Relaxed structures from a DFT study of Si on Hf's site in HfZrO4 (P21)

They can include metastable forms and reference structures, such as a clean host or a free molecule. Learned potentials proposed many of the starting structures, and made any amorphous part.

A periodic cell (Hf31O128SiZr32), relaxed in r2SCAN:
192
Lattice="10.1016 -10.1551 -0.0009 -10.1016 -10.1551 0.0009 -10.097 0 -10.5312" pbc="T T T"
Hf -13.944 -15.266 -10.363
Hf -8.938 -15.205 -10.363
Hf -13.994 -10.151 -10.36
Hf -8.927 -10.134 -10.362
Hf -3.877 -10.144 -10.351
Hf -13.957 -5.066 -10.377
Hf -8.917 -5.048 -10.348
Si -18.697 -10.603 -10.237
O -7.833 -1.9 -9.856
O -7.925 -17.051 -9.838
O -12.939 -11.929 -9.826
O -7.892 -11.942 -9.836
O -2.779 -11.914 -9.812
O -12.958 -6.871 -9.832
O -7.911 -6.869 -9.842
O -2.851 -6.885 -9.826
O -5.231 -13.965 -9.344
O -10.293 -13.925 -9.328
O -15.404 -8.902 -9.329
O -10.31 -8.86 -9.345
O -5.265 -8.882 -9.339
O -5.212 -3.828 -9.333
O -10.291 -3.742 -9.303
O 0.042 -11.304 -9.179
O -0.398 -8.764 -9.195
O -5.25 -16.514 -9.149
O -10.264 -16.441 -9.136
O -15.324 -11.438 -9.137
O -10.275 -11.397 -9.126
O -5.221 -11.435 -9.132
O -5.232 -6.351 -9.119
O -10.287 -6.312 -9.136
O -8.081 -19.832 -8.783
O -12.981 -14.521 -8.605
O -7.938 -14.508 -8.613
O -2.899 -14.532 -8.612
O -2.953 -9.481 -8.57
O -13.014 -9.438 -8.619
O -7.947 -9.437 -8.613
O -7.942 -4.383 -8.59
Zr -8.991 -17.814 -8.135
Zr -13.954 -12.69 -8.059
Zr -8.916 -12.671 -8.068
Zr -3.849 -12.684 -8.065
Zr -13.982 -7.606 -8.065
Zr -8.921 -7.592 -8.071
Zr -3.863 -7.614 -8.061
Zr -8.909 -2.549 -7.996
Zr -1.163 -10.11 -7.763
Zr -11.277 -15.214 -7.726
Zr -6.249 -15.243 -7.745
Zr -16.36 -10.169 -7.749
Zr -11.296 -10.134 -7.741
Zr -6.232 -10.142 -7.742
Zr -11.293 -5.055 -7.733
Zr -6.222 -5.076 -7.723
O -7.224 -17.124 -7.236
O -12.258 -11.98 -7.179
O -7.206 -11.979 -7.192
O -2.108 -12.008 -7.228
O -12.273 -6.895 -7.203
O -7.21 -6.906 -7.191
O -2.17 -6.886 -7.176
O -7.181 -1.864 -7.201
O -4.874 -13.964 -6.687
O -9.914 -13.95 -6.663
O -14.99 -8.89 -6.69
O -9.931 -8.874 -6.7
O -4.883 -8.878 -6.666
O -9.918 -3.808 -6.652
O -4.858 -3.803 -6.661
O 0.2 -8.888 -6.639
O -9.909 -16.501 -6.481
O -4.873 -16.503 -6.475
O -14.964 -11.41 -6.471
O -9.913 -11.41 -6.457
O -4.842 -11.42 -6.471
O 0.202 -11.423 -6.464
O -9.912 -6.335 -6.472
O -4.86 -6.339 -6.449
O -7.252 -14.506 -5.973
O -2.207 -14.482 -5.972
O -12.319 -9.398 -5.986
O -7.256 -9.407 -5.975
O -2.201 -9.4 -5.975
O 2.822 -9.432 -6.038
O -7.249 -4.329 -5.957
O -2.193 -4.322 -5.949
Hf -6.244 -17.777 -5.469
Hf -11.264 -12.682 -5.419
Hf -6.215 -12.694 -5.449
Hf -1.178 -12.683 -5.436
Hf -11.284 -7.601 -5.448
Hf -6.229 -7.613 -5.427
Hf -1.181 -7.604 -5.437
Hf -6.206 -2.542 -5.42
Hf -8.935 -15.231 -5.104
Hf -3.884 -15.231 -5.105
Hf -13.982 -10.142 -5.099
Hf -8.929 -10.142 -5.107
Hf -3.889 -10.131 -5.102
Hf 1.156 -10.139 -5.093
Hf -8.926 -5.075 -5.087
Hf -3.866 -5.079 -5.083
O -2.862 -17.025 -4.58
O -7.883 -11.944 -4.572
O -2.849 -11.932 -4.582
O 2.215 -11.939 -4.571
O -7.901 -6.859 -4.574
O 2.19 -6.88 -4.586
O -2.861 -6.883 -4.546
O -2.828 -1.776 -4.547
O -5.246 -13.955 -4.078
O -0.186 -13.94 -4.066
O -10.291 -8.87 -4.131
O -5.26 -8.88 -4.063
O -0.212 -8.867 -4.055
O 4.842 -8.886 -4.092
O -5.226 -3.799 -4.052
O -0.182 -3.782 -4.053
O -5.239 -16.499 -3.872
O -0.203 -16.48 -3.871
O -5.236 -11.412 -3.87
O -0.178 -11.405 -3.866
O 4.895 -11.424 -3.852
O -0.191 -6.324 -3.864
O -10.247 -11.397 -3.819
O -5.23 -6.343 -3.841
O -2.883 -19.576 -3.354
O -2.889 -14.506 -3.366
O 2.161 -9.434 -3.364
O -7.95 -14.532 -3.346
O 2.16 -14.524 -3.334
O -7.96 -9.443 -3.343
O -2.914 -9.445 -3.334
O -2.875 -4.351 -3.334
Zr -3.869 -17.749 -2.797
Zr -8.879 -12.666 -2.799
Zr -3.856 -12.676 -2.82
Zr 1.189 -12.669 -2.801
Zr -8.952 -7.588 -2.799
Zr -3.891 -7.624 -2.779
Zr 1.175 -7.591 -2.807
Zr -3.82 -2.516 -2.777
Zr -6.235 -15.23 -2.479
Zr -1.189 -15.201 -2.46
Zr -6.304 -10.195 -2.463
Zr -11.271 -10.085 -2.465
Zr -1.189 -10.13 -2.47
Zr 3.867 -10.146 -2.478
Zr -6.236 -5.077 -2.457
Zr -1.168 -5.024 -2.444
O -7.123 -12.099 -1.961
O -2.21 -16.989 -1.913
O -2.147 -11.976 -1.933
O 2.905 -11.984 -1.924
O -7.216 -6.959 -1.906
O -2.178 -6.867 -1.918
O 2.886 -6.912 -1.938
O -2.044 -1.819 -1.905
O -10.094 -8.719 -1.544
O -4.838 -13.981 -1.421
O 0.186 -13.922 -1.4
O -5.006 -8.907 -1.387
O 0.164 -8.852 -1.407
O 5.216 -8.882 -1.419
O -4.856 -3.813 -1.412
O 0.209 -3.72 -1.377
O -4.874 -16.502 -1.197
O 0.193 -16.438 -1.203
O -4.813 -11.436 -1.212
O 0.194 -11.388 -1.202
O 5.277 -11.43 -1.198
O -4.872 -6.36 -1.18
O 0.194 -6.296 -1.202
O -9.678 -11.236 -1.027
O -2.196 -14.463 -0.693
O 2.858 -14.497 -0.696
O -2.247 -9.373 -0.721
O 2.838 -9.409 -0.715
O 7.864 -9.402 -0.7
O 2.877 -4.374 -0.692
O -2.177 -4.288 -0.683
O -7.468 -9.701 -0.636
Hf -1.155 -17.782 -0.179
Hf -6.12 -12.75 -0.201
Hf -1.169 -12.67 -0.171
Hf 3.884 -12.694 -0.172
Hf -1.18 -7.585 -0.18
Hf 3.868 -7.611 -0.175
Hf -6.257 -7.615 -0.147
Hf -1.095 -2.439 -0.146

A periodic cell (Hf31O128SiZr32, charge +2), relaxed in r2SCAN:
192
Lattice="10.1016 -10.1551 -0.0009 -10.1016 -10.1551 0.0009 -10.097 0 -10.5312" pbc="T T T"
Hf -13.972 -15.246 -10.367
Hf -8.927 -15.214 -10.359
Hf -13.991 -10.165 -10.359
Hf -8.929 -10.148 -10.355
Hf -3.897 -10.136 -10.364
Hf -13.967 -5.053 -10.353
Hf -8.938 -5.064 -10.352
O -17.896 -9.473 -10.337
Si -19.279 -10.571 -10.085
O -7.874 -16.953 -9.773
O -12.948 -11.928 -9.821
O -7.9 -11.946 -9.823
O -2.83 -11.916 -9.794
O -12.95 -6.858 -9.817
O -7.907 -6.855 -9.835
O -2.843 -6.873 -9.833
O -8.016 -1.741 -9.798
O -0.054 -9.123 -9.489
O -10.316 -8.886 -9.355
O -10.315 -13.99 -9.319
O -5.245 -13.951 -9.328
O -15.359 -8.875 -9.323
O -5.25 -8.875 -9.338
O -10.295 -3.808 -9.305
O -5.247 -3.807 -9.334
O -10.304 -16.587 -9.115
O -5.226 -16.485 -9.127
O -15.349 -11.439 -9.135
O -10.279 -11.431 -9.106
O -5.234 -11.416 -9.117
O -10.29 -6.343 -9.128
O -5.236 -6.341 -9.125
O -0.116 -11.459 -9.021
O -7.813 -19.598 -8.824
O -12.999 -14.533 -8.603
O -7.951 -14.495 -8.598
O -2.889 -14.507 -8.612
O -13.016 -9.456 -8.603
O -7.94 -9.437 -8.611
O -2.861 -9.405 -8.625
O -7.919 -4.364 -8.613
Zr -8.929 -17.743 -8.08
Zr -13.944 -12.714 -8.067
Zr -3.88 -12.683 -8.052
Zr -13.944 -7.601 -8.058
Zr -8.923 -7.605 -8.064
Zr -3.865 -7.591 -8.08
Zr -8.918 -12.684 -8.049
Zr -8.867 -2.61 -7.954
Zr -11.29 -15.234 -7.726
Zr -6.254 -15.214 -7.733
Zr -16.195 -10.18 -7.679
Zr -1.223 -10.161 -7.714
Zr -11.291 -10.149 -7.728
Zr -6.239 -10.138 -7.731
Zr -11.293 -5.075 -7.727
Zr -6.212 -5.076 -7.723
O -7.23 -17.053 -7.195
O -12.25 -12.007 -7.179
O -7.22 -11.972 -7.168
O -2.16 -11.976 -7.172
O -12.26 -6.905 -7.185
O -7.209 -6.904 -7.185
O -2.17 -6.896 -7.164
O -7.175 -1.809 -7.18
O 0.174 -8.896 -6.751
O -9.924 -13.967 -6.662
O -4.877 -13.968 -6.675
O -9.921 -8.891 -6.705
O -4.862 -8.886 -6.687
O -4.865 -3.803 -6.655
O -14.939 -8.879 -6.641
O -9.936 -3.833 -6.64
O -9.896 -16.507 -6.476
O -4.874 -16.501 -6.467
O -14.926 -11.416 -6.459
O -4.851 -11.427 -6.465
O -9.902 -6.35 -6.46
O -4.859 -6.337 -6.451
O -9.908 -11.421 -6.411
O 0.198 -11.444 -6.424
O 2.793 -9.388 -6.119
O -7.26 -14.482 -5.969
O -2.214 -14.488 -5.965
O -12.299 -9.413 -5.972
O -2.189 -9.406 -5.958
O -7.281 -4.294 -5.979
O -2.201 -4.343 -5.959
O -7.251 -9.404 -5.936
Hf -6.23 -17.761 -5.44
Hf -11.274 -12.702 -5.419
Hf -6.213 -12.711 -5.449
Hf -1.176 -12.703 -5.41
Hf -11.266 -7.619 -5.433
Hf -6.224 -7.612 -5.437
Hf -1.181 -7.603 -5.437
Hf -6.207 -2.548 -5.41
Hf -8.935 -15.23 -5.103
Hf -3.877 -15.244 -5.095
Hf -8.918 -10.158 -5.081
Hf -3.857 -10.156 -5.12
Hf 1.175 -10.162 -5.103
Hf -13.952 -10.138 -5.065
Hf -8.933 -5.084 -5.08
Hf -3.872 -5.089 -5.077
O -2.855 -17.035 -4.566
O 2.227 -11.928 -4.556
O -7.879 -6.852 -4.553
O 2.203 -6.86 -4.571
O -7.828 -11.91 -4.508
O -2.83 -11.943 -4.548
O -2.857 -6.894 -4.539
O -2.811 -1.767 -4.528
O -5.242 -13.967 -4.066
O -10.259 -8.892 -4.138
O -5.231 -8.904 -4.1
O -0.195 -8.883 -4.101
O 4.834 -8.89 -4.082
O -5.241 -3.817 -4.052
O -0.184 -3.8 -4.063
O -0.187 -13.952 -4.047
O -5.24 -16.502 -3.86
O -0.198 -16.492 -3.858
O -5.191 -11.453 -3.882
O 4.894 -11.43 -3.852
O -0.187 -6.336 -3.868
O -10.22 -11.424 -3.77
O -0.168 -11.412 -3.841
O -5.226 -6.366 -3.827
O -7.938 -14.491 -3.354
O 2.175 -9.423 -3.39
O -2.886 -19.563 -3.346
O -2.892 -14.528 -3.341
O 2.164 -14.524 -3.332
O -2.928 -9.458 -3.324
O -2.882 -4.356 -3.343
O -7.927 -9.431 -3.218
Zr -3.869 -17.745 -2.787
Zr -8.875 -12.697 -2.782
Zr -3.83 -12.72 -2.777
Zr 1.184 -12.677 -2.784
Zr -8.933 -7.58 -2.789
Zr -3.877 -7.636 -2.775
Zr 1.18 -7.603 -2.809
Zr -3.847 -2.53 -2.777
Zr -6.189 -10.24 -2.611
Zr -6.233 -15.222 -2.467
Zr -11.295 -10.122 -2.469
Zr -1.19 -10.142 -2.474
Zr 3.863 -10.146 -2.476
Zr -6.243 -5.081 -2.456
Zr -1.176 -5.046 -2.473
Zr -1.181 -15.22 -2.437
O -2.196 -17.008 -1.888
O -2.154 -11.964 -1.905
O 2.893 -11.977 -1.914
O -2.179 -6.877 -1.925
O 2.867 -6.883 -1.922
O -2.109 -1.846 -1.895
O -7.246 -11.896 -1.844
O -7.23 -6.935 -1.834
O -10.11 -8.73 -1.599
O -4.909 -13.946 -1.394
O 0.18 -13.932 -1.385
O -5.153 -8.906 -1.381
O 0.145 -8.862 -1.423
O 5.205 -8.876 -1.417
O -4.872 -3.813 -1.4
O 0.167 -3.722 -1.393
O -4.885 -16.488 -1.196
O 0.186 -16.458 -1.172
O -4.866 -11.426 -1.206
O 0.183 -11.397 -1.187
O 5.259 -11.423 -1.193
O -4.843 -6.351 -1.17
O 0.182 -6.301 -1.207
O -9.909 -11.206 -0.939
O 2.848 -14.488 -0.692
O -2.231 -14.44 -0.705
O 2.821 -9.399 -0.722
O 7.841 -9.4 -0.719
O -2.296 -9.348 -0.736
O -2.201 -4.32 -0.695
O 2.805 -4.277 -0.714
Hf -1.155 -17.835 -0.196
Hf -1.169 -12.684 -0.155
Hf 3.871 -12.685 -0.164
Hf -1.183 -7.593 -0.179
Hf 3.854 -7.612 -0.174
Hf -6.256 -12.682 -0.149
Hf -6.195 -7.506 -0.09
Hf -1.214 -2.554 -0.136

A periodic cell (Hf31O128SiZr32, charge +2), relaxed in r2SCAN:
192
Lattice="10.1016 -10.1551 -0.0009 -10.1016 -10.1551 0.0009 -10.097 0 -10.5312" pbc="T T T"
Hf -14.001 -15.23 -10.363
Hf -8.932 -15.205 -10.359
Hf -14.008 -10.167 -10.368
Si -19.739 -10.057 -10.447
Hf -3.896 -10.138 -10.36
Hf -13.953 -5.043 -10.351
Hf -8.938 -10.138 -10.347
Hf -8.906 -5.017 -10.324
O -18.078 -9.682 -10.171
O -7.929 -6.902 -9.853
O -7.902 -16.999 -9.794
O -12.968 -11.942 -9.842
O -7.908 -11.944 -9.829
O -2.838 -11.931 -9.824
O -12.962 -6.866 -9.823
O -2.88 -6.861 -9.824
O -7.932 -2.354 -9.813
O -0.236 -8.886 -9.392
O -10.305 -13.95 -9.322
O -5.244 -13.945 -9.33
O -15.401 -8.88 -9.328
O -10.327 -8.865 -9.33
O -5.264 -8.877 -9.336
O -5.256 -3.828 -9.312
O -10.35 -3.747 -9.276
O -15.367 -11.44 -9.159
O -0.081 -11.247 -9.243
O -10.309 -16.491 -9.13
O -5.229 -16.476 -9.127
O -10.293 -11.409 -9.114
O -5.236 -11.412 -9.129
O -10.307 -6.314 -9.144
O -5.25 -6.35 -9.124
O -7.93 -19.645 -8.697
O -13 -14.517 -8.613
O -7.958 -14.508 -8.604
O -2.897 -14.518 -8.603
O -13.029 -9.461 -8.6
O -7.965 -9.444 -8.592
O -2.905 -9.435 -8.605
O -8.035 -4.57 -8.482
Zr -8.945 -17.696 -8.06
Zr -13.965 -12.705 -8.068
Zr -8.927 -12.669 -8.059
Zr -3.871 -12.677 -8.065
Zr -13.939 -7.598 -8.054
Zr -8.928 -7.574 -8.074
Zr -3.891 -7.603 -8.055
Zr -8.875 -2.541 -8.08
Zr -11.302 -15.198 -7.72
Zr -6.248 -15.199 -7.731
Zr -16.236 -10.184 -7.696
Zr -11.291 -10.132 -7.719
Zr -6.252 -10.14 -7.733
Zr -1.213 -10.133 -7.708
Zr -6.242 -5.097 -7.706
Zr -11.267 -5.042 -7.718
O -7.229 -17.045 -7.199
O -12.257 -11.994 -7.188
O -7.212 -11.984 -7.183
O -2.131 -11.974 -7.214
O -7.2 -6.961 -7.163
O -12.256 -6.904 -7.178
O -2.172 -6.893 -7.181
O -7.182 -1.836 -7.184
O -4.873 -13.959 -6.678
O -9.926 -13.943 -6.658
O -14.951 -8.879 -6.652
O -9.917 -8.867 -6.651
O -4.877 -8.889 -6.673
O 0.172 -8.856 -6.716
O -4.862 -3.805 -6.651
O -9.905 -3.792 -6.636
O -9.907 -16.476 -6.478
O -4.871 -16.496 -6.478
O -14.941 -11.415 -6.473
O -4.845 -11.425 -6.479
O 0.191 -11.393 -6.489
O -9.905 -6.332 -6.457
O -9.907 -11.401 -6.426
O -4.863 -6.347 -6.443
O 2.802 -9.39 -6.09
O -7.259 -14.48 -5.969
O -2.203 -14.473 -5.968
O -2.195 -9.395 -5.961
O -2.205 -4.337 -5.952
O -12.295 -9.41 -5.95
O -7.248 -9.435 -5.912
O -7.236 -4.348 -5.924
Hf -6.217 -12.704 -5.458
Hf -6.236 -17.758 -5.45
Hf -11.28 -12.687 -5.425
Hf -1.149 -12.685 -5.441
Hf -11.267 -7.604 -5.426
Hf -6.229 -7.625 -5.421
Hf -1.181 -7.587 -5.435
Hf -6.224 -2.555 -5.422
Hf -8.935 -15.214 -5.093
Hf -3.872 -15.236 -5.11
Hf -3.859 -10.159 -5.126
Hf -13.977 -10.146 -5.085
Hf -8.934 -10.143 -5.067
Hf 1.165 -10.149 -5.111
Hf -8.934 -5.066 -5.085
Hf -3.879 -5.083 -5.076
O -2.854 -17.035 -4.569
O -2.829 -11.946 -4.576
O 2.2 -11.942 -4.574
O 2.195 -6.855 -4.577
O -7.852 -11.906 -4.522
O -7.898 -6.885 -4.514
O -2.868 -6.898 -4.537
O -2.837 -1.774 -4.549
O -5.237 -13.967 -4.079
O -0.196 -13.945 -4.051
O -5.233 -8.91 -4.087
O -0.209 -8.871 -4.085
O 4.828 -8.886 -4.083
O -0.188 -3.784 -4.056
O -10.294 -8.869 -4.017
O -5.246 -3.816 -4.045
O -5.237 -16.507 -3.887
O -0.184 -16.487 -3.858
O -5.198 -11.457 -3.908
O -0.176 -11.403 -3.869
O 4.87 -11.427 -3.868
O -0.189 -6.326 -3.872
O -10.255 -11.413 -3.811
O -5.237 -6.37 -3.823
O 2.157 -9.44 -3.381
O -2.922 -19.593 -3.338
O -7.938 -14.483 -3.347
O -2.892 -14.54 -3.347
O 2.151 -14.527 -3.319
O -2.934 -9.468 -3.322
O -2.884 -4.36 -3.341
O -7.944 -9.443 -3.206
Zr -3.896 -17.753 -2.806
Zr -8.892 -12.675 -2.787
Zr -3.828 -12.712 -2.802
Zr 1.18 -12.669 -2.794
Zr -8.915 -7.585 -2.774
Zr -3.872 -7.636 -2.774
Zr 1.177 -7.601 -2.803
Zr -3.871 -2.532 -2.791
Zr -6.185 -10.259 -2.612
Zr -6.23 -15.246 -2.489
Zr -1.176 -15.205 -2.471
Zr -11.337 -10.135 -2.492
Zr -1.191 -10.141 -2.47
Zr 3.856 -10.144 -2.471
Zr -6.242 -5.07 -2.459
Zr -1.168 -5.043 -2.464
O 2.907 -6.95 -1.963
O -2.162 -17.069 -1.936
O -2.136 -11.994 -1.929
O 2.892 -11.987 -1.924
O -7.229 -11.93 -1.862
O -2.17 -6.877 -1.926
O -2.132 -1.83 -1.932
O -7.23 -6.944 -1.833
O -4.868 -13.969 -1.414
O 0.184 -13.943 -1.389
O -5.183 -8.903 -1.368
O 0.144 -8.86 -1.406
O 5.224 -8.888 -1.409
O -4.873 -3.809 -1.399
O 0.191 -3.728 -1.382
O -4.828 -11.414 -1.258
O -9.909 -8.915 -1.283
O -4.853 -16.505 -1.212
O 0.184 -16.487 -1.2
O 0.182 -11.397 -1.192
O 5.25 -11.423 -1.199
O -4.836 -6.342 -1.174
O 0.203 -6.29 -1.2
O -9.944 -11.272 -1.075
O -2.209 -14.497 -0.698
O 2.857 -14.504 -0.684
O -2.302 -9.35 -0.737
O 2.83 -9.419 -0.71
O 7.903 -9.407 -0.695
O 2.901 -4.462 -0.718
O -2.193 -4.314 -0.7
Hf -1.234 -17.692 -0.183
Hf -6.227 -12.757 -0.178
Hf -1.178 -12.687 -0.16
Hf 3.869 -12.682 -0.166
Hf -1.174 -7.574 -0.175
Hf 3.853 -7.611 -0.178
Hf -1.192 -2.537 -0.154
Hf -6.178 -7.48 -0.085

A periodic cell (Hf15O64SiZr16, charge +2), relaxed in r2SCAN:
96
Lattice="-0.0046 0 10.5321 10.0993 0 5.2652 -0.0023 10.1551 5.266" pbc="T T T"
O 1.982 0.616 1.753
Zr 1.272 2.521 2.506
Zr 3.82 0.001 2.784
O 2.9 3.269 3.353
O 0.017 1.277 3.666
O 5.171 1.264 3.856
O 0.178 6.391 3.9
O 0.207 3.819 4.079
O 2.711 0.833 4.443
O 7.876 0.794 4.53
O 2.847 5.83 4.582
Hf 3.885 2.547 5.113
Hf 6.225 0.02 5.444
Hf 1.153 5.141 5.443
O 2.209 3.349 5.967
O 7.204 3.32 6
O 2.215 8.392 5.974
O 4.873 1.268 6.456
O 4.858 6.359 6.498
O 4.838 3.813 6.702
O 2.184 0.789 7.141
O 7.325 0.844 7.13
O 2.139 5.829 7.21
O 7.226 5.828 7.199
Zr 1.209 2.634 7.65
Zr 6.188 2.558 7.768
Zr 6.233 7.618 7.765
Zr 1.167 7.664 7.804
Zr 3.843 5.098 8.088
Zr 8.913 5.071 8.099
O 2.877 8.351 8.641
O 2.852 3.238 8.651
O 7.861 3.33 8.663
O 7.982 8.351 8.667
O 0.104 1.299 9
O 5.122 1.249 9.132
O 5.218 6.348 9.142
O 0.184 6.362 9.162
O 0.167 3.818 9.329
O 5.242 8.902 9.341
O 5.199 3.802 9.365
O 0.152 8.875 9.408
O 7.81 0.749 9.831
O 2.714 0.458 9.872
O 2.823 5.839 9.852
O 7.911 5.881 9.851
Hf 8.893 2.541 10.322
Hf 3.845 2.529 10.383
Hf 3.887 7.618 10.386
Hf 8.993 7.721 10.39
O 0.338 1.183 10.452
Hf 1.185 5.032 10.711
Hf 6.256 5.066 10.696
Hf 1.173 10.132 10.728
O 2.221 3.296 11.274
O 7.238 3.267 11.251
O 2.238 8.421 11.272
O 7.353 8.47 11.339
O 4.777 1.259 11.749
O 9.9 1.277 11.695
O 4.867 6.351 11.739
O 9.901 6.477 11.777
O 4.85 3.802 11.945
O 9.895 3.872 11.918
O 4.896 8.892 11.94
O 10.075 9.154 11.921
O 7.166 0.729 12.462
O 2.155 5.777 12.469
O 7.199 5.793 12.459
Zr 6.191 2.559 13.008
Zr 6.202 7.597 13.002
Zr 1.221 7.601 13.056
Zr 3.868 5.1 13.338
Zr 8.914 5.134 13.342
Zr 3.792 10.116 13.349
Zr 8.774 10.016 13.41
O 2.97 8.226 13.846
O 7.891 3.31 13.885
O 7.937 8.236 13.946
O 5.239 6.338 14.421
O 5.224 3.808 14.625
O 5.276 8.866 14.611
O 0.391 8.989 14.744
O 7.904 5.79 15.137
Hf 8.792 2.614 15.569
Hf 3.904 7.604 15.639
Hf 8.924 7.555 15.72
Hf 6.204 5.09 15.993
Hf 6.162 10.149 15.995
Si 1.41 9.866 16.053
O 7.281 8.405 16.57
O 9.912 6.259 17.035
O 9.87 3.589 17.235
O 4.858 8.877 17.224
O 9.943 8.844 17.277
Zr 8.829 10.115 18.552

A periodic cell (Hf31O128SiZr32, charge +1, atomic moments summing to 0.9 μB), relaxed in r2SCAN:
192
Lattice="10.1016 -10.1551 -0.0009 -10.1016 -10.1551 0.0009 -10.097 0 -10.5312" pbc="T T T"
Hf -13.947 -15.275 -10.364
Hf -8.941 -15.197 -10.361
Hf -13.995 -10.155 -10.356
Hf -8.931 -10.138 -10.355
Hf -13.957 -5.057 -10.367
Hf -3.887 -10.145 -10.348
Hf -8.92 -5.058 -10.348
Si -18.85 -10.717 -10.201
O -7.883 -1.96 -9.864
O -7.92 -17.032 -9.815
O -12.947 -11.927 -9.828
O -7.898 -11.944 -9.832
O -2.799 -11.925 -9.808
O -12.961 -6.871 -9.826
O -7.916 -6.877 -9.84
O -2.853 -6.889 -9.821
O -5.235 -13.963 -9.338
O -10.299 -13.923 -9.323
O -15.42 -8.897 -9.326
O -10.318 -8.865 -9.343
O -5.27 -8.884 -9.336
O -10.295 -3.756 -9.295
O -5.219 -3.836 -9.334
O 0.037 -11.315 -9.151
O -0.369 -8.775 -9.193
O -5.246 -16.503 -9.147
O -10.275 -16.434 -9.135
O -15.339 -11.448 -9.146
O -10.279 -11.4 -9.118
O -5.228 -11.432 -9.124
O -5.233 -6.358 -9.116
O -10.292 -6.319 -9.135
O -18.14 -9.709 -8.869
O -12.987 -14.524 -8.606
O -7.945 -14.504 -8.608
O -2.898 -14.532 -8.609
O -2.951 -9.484 -8.568
O -13.027 -9.445 -8.612
O -7.949 -9.442 -8.603
O -7.947 -4.413 -8.58
Zr -9.009 -17.764 -8.123
Zr -13.95 -12.702 -8.064
Zr -8.921 -12.669 -8.062
Zr -3.857 -12.684 -8.056
Zr -13.968 -7.602 -8.06
Zr -8.926 -7.597 -8.066
Zr -3.864 -7.619 -8.06
Zr -8.897 -2.598 -7.966
Zr -11.284 -15.205 -7.721
Zr -6.258 -15.237 -7.741
Zr -16.297 -10.18 -7.721
Zr -11.296 -10.136 -7.733
Zr -6.237 -10.145 -7.735
Zr -1.174 -10.11 -7.747
Zr -11.298 -5.07 -7.727
Zr -6.217 -5.09 -7.719
O -7.224 -17.12 -7.23
O -12.258 -11.989 -7.18
O -7.21 -11.98 -7.183
O -2.112 -12.006 -7.223
O -12.271 -6.905 -7.193
O -7.21 -6.917 -7.181
O -2.167 -6.889 -7.173
O -7.183 -1.854 -7.204
O -9.916 -13.951 -6.658
O -4.878 -13.97 -6.684
O -14.968 -8.89 -6.676
O -9.928 -8.882 -6.696
O -4.882 -8.884 -6.662
O 0.218 -8.895 -6.651
O -4.862 -3.805 -6.66
O -9.925 -3.827 -6.64
O -9.906 -16.501 -6.487
O -4.876 -16.506 -6.476
O -14.961 -11.41 -6.475
O -4.843 -11.426 -6.467
O 0.202 -11.435 -6.46
O -9.912 -6.345 -6.463
O -9.913 -11.41 -6.438
O -4.86 -6.342 -6.445
O 2.819 -9.439 -6.067
O -7.254 -14.506 -5.972
O -2.213 -14.484 -5.971
O -12.312 -9.407 -5.976
O -2.191 -9.398 -5.971
O -7.261 -4.324 -5.959
O -7.254 -9.415 -5.941
O -2.199 -4.328 -5.948
Hf -6.245 -17.778 -5.466
Hf -6.217 -12.707 -5.454
Hf -11.269 -12.687 -5.415
Hf -1.177 -12.692 -5.432
Hf -11.275 -7.613 -5.436
Hf -6.231 -7.616 -5.424
Hf -1.18 -7.602 -5.433
Hf -6.21 -2.55 -5.416
Hf -8.936 -15.233 -5.101
Hf -3.884 -15.241 -5.103
Hf -8.928 -10.153 -5.09
Hf 1.157 -10.151 -5.095
Hf -13.975 -10.143 -5.086
Hf -3.874 -10.139 -5.114
Hf -8.93 -5.088 -5.076
Hf -3.87 -5.084 -5.078
O -2.859 -17.031 -4.575
O -7.87 -11.942 -4.552
O -2.844 -11.937 -4.579
O 2.215 -11.945 -4.571
O -7.898 -6.87 -4.553
O 2.19 -6.881 -4.585
O -2.861 -6.892 -4.542
O -2.83 -1.776 -4.544
O -5.244 -13.96 -4.076
O -0.188 -13.948 -4.059
O -10.272 -8.881 -4.122
O -5.252 -8.893 -4.068
O -0.214 -8.875 -4.061
O 4.837 -8.893 -4.091
O -5.234 -3.808 -4.053
O -0.184 -3.79 -4.055
O -5.24 -16.505 -3.872
O -0.202 -16.491 -3.858
O -5.218 -11.425 -3.877
O -0.178 -11.409 -3.862
O 4.89 -11.429 -3.855
O -0.19 -6.331 -3.869
O -10.245 -11.412 -3.802
O -5.229 -6.356 -3.833
O -2.883 -19.574 -3.35
O -2.888 -14.514 -3.361
O 2.162 -9.437 -3.375
O -7.947 -14.526 -3.349
O 2.159 -14.528 -3.33
O -7.95 -9.465 -3.252
O -2.924 -9.454 -3.331
O -2.879 -4.354 -3.334
Zr -3.873 -17.75 -2.793
Zr -8.881 -12.683 -2.793
Zr -3.836 -12.698 -2.814
Zr 1.184 -12.674 -2.798
Zr -8.95 -7.59 -2.775
Zr -3.882 -7.629 -2.774
Zr 1.176 -7.601 -2.806
Zr -3.835 -2.524 -2.779
Zr -6.237 -15.241 -2.479
Zr -1.186 -15.21 -2.45
Zr -6.231 -10.229 -2.528
Zr -11.284 -10.101 -2.46
Zr -1.189 -10.135 -2.47
Zr 3.865 -10.148 -2.476
Zr -6.238 -5.076 -2.458
Zr -1.17 -5.039 -2.456
O -2.218 -16.988 -1.902
O -7.147 -12.051 -1.934
O -2.147 -11.979 -1.931
O 2.899 -11.988 -1.922
O -7.218 -6.946 -1.878
O -2.177 -6.873 -1.92
O 2.882 -6.918 -1.939
O -2.071 -1.83 -1.905
O -10.113 -8.729 -1.548
O -4.851 -13.979 -1.419
O 0.186 -13.925 -1.391
O -5.069 -8.905 -1.375
O 0.155 -8.859 -1.407
O 5.212 -8.885 -1.416
O -4.86 -3.813 -1.406
O 0.198 -3.74 -1.383
O -4.88 -16.503 -1.195
O 0.192 -16.447 -1.193
O -4.824 -11.432 -1.217
O 0.19 -11.39 -1.198
O 5.268 -11.431 -1.195
O -4.857 -6.352 -1.178
O 0.19 -6.304 -1.203
O -9.741 -11.273 -1.012
O -2.205 -14.458 -0.693
O 2.862 -14.502 -0.691
O -2.27 -9.366 -0.728
O 2.83 -9.413 -0.717
O 7.858 -9.409 -0.693
O 2.87 -4.376 -0.699
O -2.182 -4.3 -0.685
O -7.661 -9.677 -0.503
Hf -1.159 -17.797 -0.174
Hf -6.137 -12.76 -0.199
Hf -1.171 -12.67 -0.167
Hf 3.879 -12.694 -0.165
Hf -1.183 -7.589 -0.178
Hf 3.86 -7.617 -0.174
Hf -1.148 -2.496 -0.151
Hf -6.227 -7.544 -0.122
